Relaxed structures: amorphous Si39Al26B18Ca17 oxide

A learned potential made each cell by melting and quenching, and DFT then relaxed it at 0 K.

A cell of the glass, with its volume free (Al10B6Ca7O61Si15), relaxed in r2SCAN+rVV10:
99
Lattice="10.8856 0 0 0 10.8856 0 0 0 10.8856" pbc="T T T"
Si 5.054 8.858 0.027
O 7.289 0.044 0.077
O 10.672 2.97 0.104
O 3.943 7.724 0.188
O 6.566 8.413 0.418
O 3.085 3.692 0.616
Si 7.783 9.463 0.614
B 10.045 3.743 0.872
Si 1.358 10.201 0.916
Al 6.373 1.389 0.977
O 10.05 7.267 1.104
O 4.673 10.026 1.109
O 1.683 8.668 1.209
O 2.354 6.086 1.328
O 10.736 10.595 1.313
O 2.456 0.385 1.467
O 4.939 5.438 1.537
Si 2.913 7.641 1.474
O 9.513 4.585 1.646
Si 3.418 4.888 1.611
O 7.781 1.995 1.776
Si 3.94 0.186 2.133
O 5.033 1.363 2.163
Al 9.17 6.258 2.175
O 8.287 9.513 2.153
O 7.425 6.454 2.33
Si 6.074 5.626 2.701
Al 9.839 10.117 2.736
O 3.641 7.971 2.824
O 6.535 4.113 3.045
O 3.17 4.327 3.141
Al 7.567 2.747 3.29
O 9.954 0.773 3.556
O 9.686 6.816 3.744
O 10.695 8.984 3.744
O 3.488 10.801 3.696
O 0.923 2.843 3.88
B 10.88 7.585 3.944
O 9.172 3.249 4.107
O 5.429 6.212 4.071
Si 10.374 2.103 4.289
Si 2.333 3.542 4.256
Ca 7.558 7.704 4.335
O 1.143 7.095 4.356
O 6.81 2.218 4.776
O 3.44 2.42 4.783
Ca 3.295 7.179 4.752
Ca 5.302 3.977 4.95
Si 3.345 0.779 5.058
O 2.259 4.679 5.446
O 7.61 5.39 5.443
O 8.553 9.509 5.432
O 6.242 9.413 5.521
Al 8.98 4.301 5.578
O 1.92 0.661 5.808
Ca 10.731 9.978 5.803
O 4.627 0.245 5.916
O 10.407 1.723 5.853
O 10.524 4.874 5.923
B 7.453 10.061 5.916
B 4.989 9.795 5.966
Al 7.106 1.921 6.432
O 4.185 8.844 6.513
Si 1.058 4.773 6.591
B 6.985 5.605 6.666
O 7.36 0.224 6.804
Al 0.93 1.735 6.841
O 8.386 3.163 6.866
O 5.718 5.146 6.892
O 0.41 8.391 7.082
O 1.263 3.353 7.383
O 5.848 2.482 7.497
O 7.762 6.192 7.633
O 1.299 5.865 7.759
Si 1.067 7.496 8.188
Al 3.684 9.103 8.22
O 0.572 0.839 8.271
B 8.717 3.053 8.261
Al 5.475 4.022 8.298
O 3.102 10.737 8.275
O 2.557 7.894 8.619
O 9.198 4.246 8.817
Ca 6.254 0.589 8.881
O 8.484 1.907 8.884
O 3.913 3.94 9.006
Si 1.938 0.511 9.125
Si 8.02 5.395 9.051
O 5.063 9.348 9.348
O 6.69 4.602 9.419
O 0.109 7.367 9.518
Ca 1.63 4.154 9.57
O 2.445 1.877 9.795
O 8.57 6.476 10.081
O 1.273 10.381 10.193
Ca 9.836 0.783 10.258
Al 3.912 2.731 10.286
O 9.002 9.07 10.422
O 5.428 1.93 10.47
Si 9.718 7.564 10.466

A cell of the glass, with its volume free (Al10B8Ca6O63Si15), relaxed in r2SCAN+rVV10:
102
Lattice="11.0754 0 0 0 11.0754 0 0 0 11.0754" pbc="T T T"
O 4.882 1.983 0.111
O 1.95 3.657 0.102
Si 4.926 6.588 0.104
O 10.095 2.767 0.491
O 4.068 5.236 0.499
O 6.402 6.007 0.53
B 7.725 6.515 0.539
O 1.57 6.242 0.693
O 1.962 10.256 0.733
Si 2.48 4.947 0.919
O 4.535 7.875 0.978
Al 5.82 9.195 1.029
Ca 6.044 3.797 1.182
O 4.883 10.624 1.177
Si 4.718 1.091 1.508
O 8.07 7.21 1.689
Ca 2.376 8.169 1.74
Si 10.184 1.93 1.888
O 3.267 1.437 2.049
Al 1.925 0.393 2.056
O 0.351 0.987 2.069
O 8.809 1.051 2.097
O 9.615 5.496 2.159
O 5.881 1.767 2.434
O 2.579 4.497 2.464
B 9.093 6.767 2.467
O 6.749 9.363 2.584
O 7.758 3.637 2.716
Al 7.52 1.88 3.006
O 10.273 3.065 3.091
Si 9.201 4.268 3.191
O 9.547 7.494 3.516
O 2.012 10.49 3.616
O 5.176 8.043 3.672
O 0.987 8.415 3.713
Ca 8.673 10.235 3.692
O 3.388 6.608 3.771
B 6.193 8.958 3.766
Si 2.432 5.258 3.883
B 0.822 9.755 3.966
O 0.939 5.734 4.154
B 4.509 7.116 4.404
Al 11.062 7.143 4.384
O 10.791 10.334 4.434
O 7.925 1.225 4.534
O 9.104 4.895 4.636
O 3.138 1.529 4.853
O 6.693 9.491 4.944
O 3.061 4.252 4.951
Al 2.936 10.923 5.19
O 4.253 9.886 5.492
O 4.9 6.654 5.625
Si 3.081 2.842 5.721
O 7.291 6.919 5.704
Al 8.795 6.073 5.811
Ca 10.998 0.843 6.096
O 10.37 7.006 6.062
Al 7.533 1.343 6.227
Si 5.683 10.061 6.212
B 6.106 6.681 6.297
O 6.048 0.518 6.459
O 1.808 10.712 6.475
O 1.648 2.782 6.561
O 4.344 2.926 6.723
O 8.88 0.439 6.93
O 7.665 2.919 6.93
O 10.275 3.251 6.921
O 0.977 5.305 7.24
Si 0.666 3.738 7.429
O 8.665 5.335 7.365
O 1.377 7.994 7.352
Si 0.314 6.81 7.469
Si 8.824 3.748 7.624
O 5.862 9.231 7.59
O 6.059 6.408 7.663
Al 1.36 9.691 7.835
O 10.797 10.291 7.944
Si 4.419 3.397 8.247
O 4.212 5.004 8.312
Si 9.319 10.781 8.334
B 5.002 6.09 8.487
Ca 8.313 7.237 8.73
O 8.319 9.545 8.653
O 10.537 6.757 8.814
O 3.233 2.663 9.045
O 5.782 3.009 8.999
O 0.754 3.298 9.008
Al 6.598 9.793 9.106
O 9.081 3.63 9.213
O 6.196 0.367 9.437
O 2.051 10.011 9.417
O 9.34 0.763 9.544
O 4.84 6.86 9.601
Si 1.916 2.6 9.948
Si 6.077 1.801 10.059
Al 9.002 2.26 10.291
O 1.653 1.097 10.433
B 1.899 10.771 10.502
Ca 10.577 5.18 10.574
O 6.586 8.852 10.589
O 8.564 6.205 10.655
O 7.353 2.347 10.91

A cell of the glass, with its volume free (Al10B6Ca7O61Si15), relaxed in r2SCAN+rVV10:
99
Lattice="11.0582 0 0 0 11.0582 0 0 0 11.0582" pbc="T T T"
Si 0.02 5.128 0.025
Ca 4.897 4.144 0.099
Si 8.367 4.384 0.324
Si 4.96 8.523 0.255
O 3.448 8.008 0.62
Al 1.391 0.263 0.737
O 10.841 1.242 0.737
O 1.089 6.072 0.817
O 6.947 4.092 0.91
O 8.507 10.649 0.859
O 9.764 5.023 1.003
O 0.955 9.764 1.39
O 3.924 2.412 1.507
O 8.133 7.253 1.485
O 5.465 9.254 1.62
Al 9.305 0.756 1.844
O 3.453 4.706 1.767
O 2.697 0.404 1.982
B 3.337 3.465 2.206
B 3.636 1.289 2.313
O 8.691 2.238 2.49
Ca 3.05 9.218 2.633
O 6.496 0.388 2.805
Ca 1.473 5.127 2.779
Al 0.06 9.838 2.854
Al 8.544 7.83 3.025
Si 6.19 9.855 2.965
O 10.193 0.142 3.221
B 5.764 1.429 3.335
O 2.468 3.043 3.258
O 10.378 8.227 3.263
O 4.403 1.184 3.433
O 7.515 9.136 3.459
O 6.339 2.583 3.727
Si 7.989 2.454 3.938
O 1.937 7.265 3.95
O 4.934 9.658 3.988
O 1.345 9.819 4.041
O 10.842 5.814 4.113
Si 0.325 7.33 4.273
O 8.321 6.717 4.361
O 8.726 3.756 4.588
O 2.85 5.012 4.643
Si 2.406 3.493 4.901
Al 9.353 5.29 4.924
O 8.185 1.263 5.012
Ca 10.449 1.533 5.341
Al 3.026 6.555 5.347
O 2.231 0.742 5.514
O 0.936 3.267 5.455
Si 1.748 10.257 5.523
O 4.647 7.142 5.556
Al 4.638 9.942 5.673
O 0.212 7.851 5.78
O 3.576 2.883 5.863
Al 8.229 7.285 6.031
O 3.002 9.365 5.97
O 4.817 0.535 6.243
Si 3.455 1.376 6.427
O 8.944 8.904 6.407
O 0.338 10.304 6.388
O 9.335 5.988 6.54
O 5.895 9.205 6.617
Si 10.535 8.956 6.705
Ca 7.534 0.071 6.812
Si 5.506 7.632 6.846
O 2.454 6.22 7.007
O 6.915 6.904 7.08
O 9.52 1.052 7.332
O 2.884 1.353 7.93
Si 2.979 7.121 8.247
O 4.549 7.469 8.156
O 10.734 8.5 8.248
O 2.067 8.474 8.349
B 9.981 0.895 8.576
Ca 1.712 4.218 8.571
Ca 9.29 6.633 8.67
B 0.849 8.443 9.007
O 10.844 1.914 9.132
O 6.904 10.777 9.391
O 9.658 10.894 9.363
Si 3.334 1.532 9.504
O 10.948 5.47 9.525
O 4.855 0.908 9.63
O 2.735 6.242 9.604
O 3.398 3.139 9.703
B 5.586 10.804 9.734
O 8.234 8.35 10.103
O 4.925 9.662 10.183
O 0.774 8.201 10.302
Al 8.364 10.163 10.271
O 2.236 0.747 10.38
O 8.042 5.744 10.359
Si 10.584 2.406 10.652
O 9.078 3.059 10.66
Al 2.055 7.207 10.945
O 0.63 3.577 11.03
O 5.939 7.259 11.003
Si 7.591 7.2 11.055

A cell of the glass, with its volume free (Al10B8Ca6O63Si15), relaxed in r2SCAN+rVV10:
102
Lattice="11.1327 0 0 0 11.1327 0 0 0 11.1327" pbc="T T T"
Si 6.178 9.785 0.109
B 8.74 9.569 0.191
O 8.008 3.885 0.442
O 0.863 8.999 0.424
O 9.694 10.416 0.506
O 9.693 6.509 0.558
Al 0.304 10.796 0.566
O 2.322 11.087 0.659
Ca 10.335 3.526 0.783
O 4.917 10.338 0.929
Si 2.074 8.069 0.97
O 7.541 9.499 0.95
O 7.334 1.502 1.123
O 0.093 1.447 1.3
Si 3.451 10.474 1.615
Si 7.45 2.998 1.687
O 1.604 6.7 1.722
O 3.007 8.935 2.007
Si 9.44 7.012 2.057
O 0.859 4.23 2.421
O 9.915 8.525 2.374
B 0.356 1.002 2.548
O 7.876 6.86 2.488
O 6.219 3.539 2.557
O 0.21 10.718 2.612
O 8.866 3.061 2.658
Si 0.862 5.82 2.844
O 3.724 0.185 2.996
O 10.42 6.137 3.003
Si 10.849 9.361 3.375
O 0.82 1.66 3.621
Al 1.358 3.315 3.844
Si 7.18 7.018 3.943
O 1 8.589 3.92
B 4.415 10.788 4.04
Al 6.113 3.951 4.241
O 6.138 8.185 4.208
Si 8.96 2.959 4.285
O 2.988 3.245 4.295
O 1.552 5.757 4.313
O 6.67 5.6 4.487
O 5.694 11.053 4.47
O 9.842 9.739 4.629
O 3.878 9.72 4.77
O 7.474 3.044 4.914
O 9.682 4.337 4.872
O 9.589 1.659 4.964
O 8.508 7.321 4.954
Al 2.267 9.031 5.066
Al 5.78 9.446 5.354
O 0.627 3.479 5.538
Si 8.925 8.761 5.548
Ca 7.503 0.84 5.611
O 5.103 3.663 5.609
Si 3.53 3.526 5.778
Ca 0.521 1.232 5.936
B 10.572 3.983 5.884
Si 1.99 6.139 5.851
O 2.701 7.56 5.883
O 7.65 9.629 5.997
O 1.339 10.199 6.049
O 2.865 4.895 6.408
Ca 8.028 5.355 6.378
O 3.118 2.173 6.707
O 0.592 6.27 6.757
O 10.015 8.389 6.774
O 5.365 9.782 7.032
O 10.011 4.117 7.15
Al 0.136 9.698 7.155
B 3.933 1.462 7.578
O 10.336 11.065 7.639
O 7.041 1.113 7.681
O 7.206 7.225 7.69
O 3.613 0.122 7.846
Si 10.973 7.275 7.774
B 4.271 10.014 7.79
O 4.931 2.1 8.227
O 6.977 4.634 8.198
O 10.947 2.285 8.31
O 0.754 8.514 8.299
B 6.287 1.903 8.439
B 10.167 3.432 8.36
Ca 7.268 9.493 8.383
O 3.787 9.026 8.585
Si 6.545 6.152 8.697
O 10.02 6.582 8.806
Si 10.445 0.845 9.014
O 4.986 6.306 9.025
O 9.526 3.845 9.468
O 6.819 2.511 9.623
Al 4.352 7.751 9.708
Ca 2.113 9.849 9.747
O 9.117 1.127 9.806
Al 7.747 4.113 9.803
O 0.467 0.195 9.918
O 7.533 6.015 10.059
O 6.632 10.901 10.13
Al 9.001 7.013 10.178
O 8.762 8.752 10.156
O 5.788 8.518 10.324
Al 7.57 1.173 10.572
O 2.977 7.751 10.78

A cell of the glass, with its volume free (Al10B6Ca7O61Si15), relaxed in r2SCAN+rVV10:
99
Lattice="10.9227 0 0 0 10.9227 0 0 0 10.9227" pbc="T T T"
Si 0.273 8.131 0.029
Al 3.058 9.462 0.002
O 4.364 5.215 0.13
O 7.619 3.871 0.454
Si 8.498 5.258 0.454
O 7.445 8.85 0.472
O 10.009 4.908 0.948
O 0.584 0.73 0.988
O 9.218 1.939 1.17
O 6.57 1.782 1.459
B 0.264 4.473 1.5
O 7.771 6.218 1.524
Si 7.879 2.723 1.612
O 0.3 7.618 1.555
O 3.689 9.786 1.561
O 0.604 3.195 1.68
Si 10.696 1.799 1.794
Al 7.018 7.817 1.776
O 1.145 5.432 1.972
O 5.303 7.645 2.133
Ca 3.887 5.565 2.282
B 0.389 6.547 2.347
B 6.156 0.935 2.468
Si 4.016 8.57 2.587
O 2.873 7.452 2.9
O 4.927 1.211 2.954
O 7.052 0.132 3.131
O 7.95 3.378 3.064
O 7.739 8.217 3.302
O 10.567 1.466 3.37
O 10.494 6.363 3.458
O 5.488 4.691 3.784
Ca 7.834 5.514 3.765
O 4.2 9.373 4.005
Al 4.136 0.207 4.133
Al 7.687 9.736 4.062
B 10.165 7.254 4.485
O 9.312 10.287 4.569
Si 9.842 0.909 4.67
O 2.743 1.015 4.669
Ca 6.43 2.526 4.685
O 0.13 8.235 4.746
Ca 2.442 7.627 5.082
Si 5.176 5.341 5.239
O 9.072 6.957 5.247
O 8.738 1.861 5.298
O 5.388 0.415 5.425
O 6.317 6.477 5.446
O 3.652 5.776 5.488
O 6.917 9.201 5.729
O 0.118 0.559 5.766
Al 10.821 9.615 5.808
Al 1.78 1.172 6.015
Al 7.584 7.491 6.09
O 1.702 9.593 6.186
O 5.388 4.075 6.326
O 7.825 4.128 6.416
Si 5.667 10.096 6.395
O 4.277 9.248 6.704
O 1.566 2.71 6.818
Al 8.599 2.548 6.905
B 6.603 3.915 7.169
O 1.319 6.917 7.184
O 9.767 9.327 7.158
O 6.779 2.295 7.291
Si 2.842 9.723 7.293
Ca 3.145 4.466 7.394
O 2.767 0.455 7.555
O 7.965 7.02 7.682
O 8.488 0.729 7.822
O 9.996 2.936 7.845
O 6.033 10.656 7.856
Si 0.631 3.064 8.144
Ca 10.162 6.086 8.071
Si 6.899 1.006 8.367
O 6.444 4.519 8.439
Si 9.359 10.323 8.358
O 1.008 4.538 8.566
Si 1.994 7.236 8.588
O 2.523 8.838 8.603
O 3.318 6.289 8.815
O 3.863 2.595 8.865
Al 7.103 6.113 8.858
Si 2.864 1.399 8.977
O 10.68 10.784 9.104
O 1.287 1.908 9.244
O 8.224 9.717 9.345
O 5.805 6.93 9.628
O 6.637 1.46 9.816
O 0.83 7.123 9.77
O 8.547 5.79 9.87
O 2.829 0.206 10.104
Si 4.34 6.552 10.149
Al 0.893 0.214 10.329
Ca 5.558 3.281 10.294
B 8.405 8.999 10.497
O 9.676 8.426 10.619
O 3.564 7.814 10.78
O 1.258 9.412 10.894

A cell of the glass, with its volume free (Al10B8Ca6O63Si15), relaxed in r2SCAN+rVV10:
102
Lattice="11.3788 0 0 0 11.3788 0 0 0 11.3788" pbc="T T T"
O 0.78 6.877 0.105
Al 7.559 10.707 0.214
Si 10.482 2.891 0.312
O 7.498 6.852 0.339
B 6.599 7.897 0.253
O 0.374 3.816 0.415
O 6.963 9.146 0.503
Si 0.085 8.188 0.704
Al 10.936 11.116 0.704
O 5.131 2.343 0.762
Si 5.861 3.799 0.751
O 4.723 4.951 0.929
O 9.87 7.936 0.923
Ca 2.085 4.926 1.156
Si 2.753 11.166 1.334
Al 4.767 6.656 1.431
Si 8.741 6.908 1.401
O 9.432 2.711 1.504
O 9.294 5.417 1.485
O 1.171 0.072 1.633
O 3.073 9.572 1.57
O 7.679 0.163 1.758
O 6.856 3.694 2.026
O 3.113 6.988 2.012
O 0.771 8.384 2.23
Al 8.586 4.046 2.262
O 10.047 11.291 2.282
O 3.692 0.58 2.448
Si 2.39 8.388 2.415
B 8.802 0.452 2.525
Ca 6.227 1.531 2.753
O 5.803 7.013 2.764
O 8.169 7.444 2.83
O 2.064 3.226 2.924
Al 3.145 1.878 3.442
B 6.913 7.496 3.35
O 8.534 1.286 3.602
B 1.064 2.534 3.659
O 11.146 2.822 3.772
Ca 0.483 10.795 3.8
O 8.525 4.344 3.951
O 2.436 8.886 4.008
O 4.643 2.345 4.232
O 1.664 1.395 4.266
Al 9.905 1.897 4.588
O 6.848 8.137 4.587
O 3.558 6.829 5.017
O 10.559 0.465 5.293
O 4.443 4.708 5.305
Si 8.152 3.993 5.432
B 4.575 6.046 5.446
Si 2.813 8.182 5.427
Si 5.05 3.245 5.518
O 6.675 3.234 5.646
B 6.381 7.759 5.784
O 9.14 2.792 5.918
O 5.673 6.606 6.022
O 1.512 7.762 6.288
O 3.666 9.241 6.331
O 8.205 5.31 6.371
O 8.503 10.509 6.658
O 4.42 2.579 6.839
O 11.338 9.745 6.753
Al 10.215 11.038 6.772
O 6.637 8.529 6.89
Ca 7.947 1.518 7.384
O 3.316 0.24 7.526
Si 0.835 8.646 7.48
Si 7.957 9.261 7.514
O 9.139 8.163 7.661
O 5.9 0.582 7.834
Si 3.383 10.011 7.767
Si 4.446 1.374 7.91
Si 8.123 5.429 7.992
O 10.022 0.619 8.212
B 10.016 7.276 8.157
O 2.019 9.346 8.348
O 8.013 3.843 8.443
O 3.631 6.159 8.372
O 11.341 7.585 8.388
O 9.658 5.974 8.458
O 7.046 6.303 8.674
O 4.6 9.699 8.79
Ca 5.333 7.474 8.953
O 7.412 9.746 8.956
Al 5.995 10.717 9.106
B 2.92 5.506 9.174
O 4.341 1.929 9.396
O 8.123 1.692 9.77
Al 9.612 0.708 9.87
Si 8.079 3.292 9.979
O 2.179 4.901 9.994
Ca 11.281 5.396 10.166
O 9.588 3.685 10.482
O 6.098 0.057 10.711
O 6.83 3.879 10.805
Al 4.67 1.172 10.924
O 9.213 10.848 11.013
O 10.809 1.367 11.077
O 3.271 0.244 11.279
O 5.277 7.538 11.355
O 0.189 9.625 11.376
